Relaxed crystal structures

HfZr3BN3 (Pm-3m), relaxed in r2SCAN+rVV10:
{"group": "Pm-3m", "cell": {"a": 4.632}, "sites": [["Hf", "1a", 0, 0, 0], ["Zr", "3c", 0, 0.5, 0.5], ["B", "1b", 0.5, 0.5, 0.5], ["N", "3d", 0.5, 0, 0]]}

HfZr3N4 (Pm-3m), relaxed in r2SCAN+rVV10:
{"group": "Pm-3m", "cell": {"a": 4.562}, "sites": [["Hf", "1a", 0, 0, 0], ["Zr", "3c", 0, 0.5, 0.5], ["N", "1b", 0.5, 0.5, 0.5], ["N", "3d", 0.5, 0, 0]]}

Hf6Zr3N (Cmc21), relaxed in r2SCAN+rVV10:
{"group": "Cmc2_1", "cell": {"a": 9.686, "b": 16.684, "c": 5.096}, "sites": [["Hf", "4a", 0, 0.0577, 0], ["Hf", "4a", 0, 0.2762, 0.495], ["Hf", "8b", 0.1647, 0.2212, 0.9989], ["Hf", "8b", 0.1655, 0.4443, 0.4926], ["Zr", "4a", 0, 0.3908, 0.9914], ["Zr", "8b", 0.1647, 0.1106, 0.497], ["N", "4a", 0, 0.1676, 0.2444]]}

Hf2Zr2N3 (C2/m), relaxed in r2SCAN+rVV10:
{"group": "C2/m", "cell": {"a": 10.759, "b": 3.239, "c": 5.523, "beta": 102.01}, "sites": [["Hf", "4i", 0.1318, 0, 0.3648], ["Zr", "4i", 0.3755, 0, 0.1289], ["N", "2a", 0, 0, 0], ["N", "4i", 0.2507, 0, 0.7487]]}

HfZr2Ge2 (P4/mbm), relaxed in r2SCAN+rVV10:
{"group": "P4/mbm", "cell": {"a": 7.148, "c": 3.736}, "sites": [["Hf", "2a", 0, 0, 0], ["Zr", "4h", 0.1702, 0.6702, 0.5], ["Ge", "4g", 0.3698, 0.8698, 0]]}

HfZr2Rh3 (Immm), relaxed in r2SCAN+rVV10:
{"group": "Immm", "cell": {"a": 3.247, "b": 4.36, "c": 15.005}, "sites": [["Hf", "2a", 0, 0, 0], ["Zr", "4j", 0.5, 0, 0.3251], ["Rh", "2c", 0.5, 0.5, 0], ["Rh", "4j", 0.5, 0, 0.1434]]}

HfZr2Rh3 (Cmcm), relaxed in r2SCAN+rVV10:
{"group": "Cmcm", "cell": {"a": 9.519, "b": 10.007, "c": 4.451}, "sites": [["Hf", "4c", 0, 0.1394, 0.25], ["Zr", "8g", 0.3333, 0.1417, 0.25], ["Rh", "4c", 0, 0.4061, 0.25], ["Rh", "8g", 0.3355, 0.4073, 0.25]]}
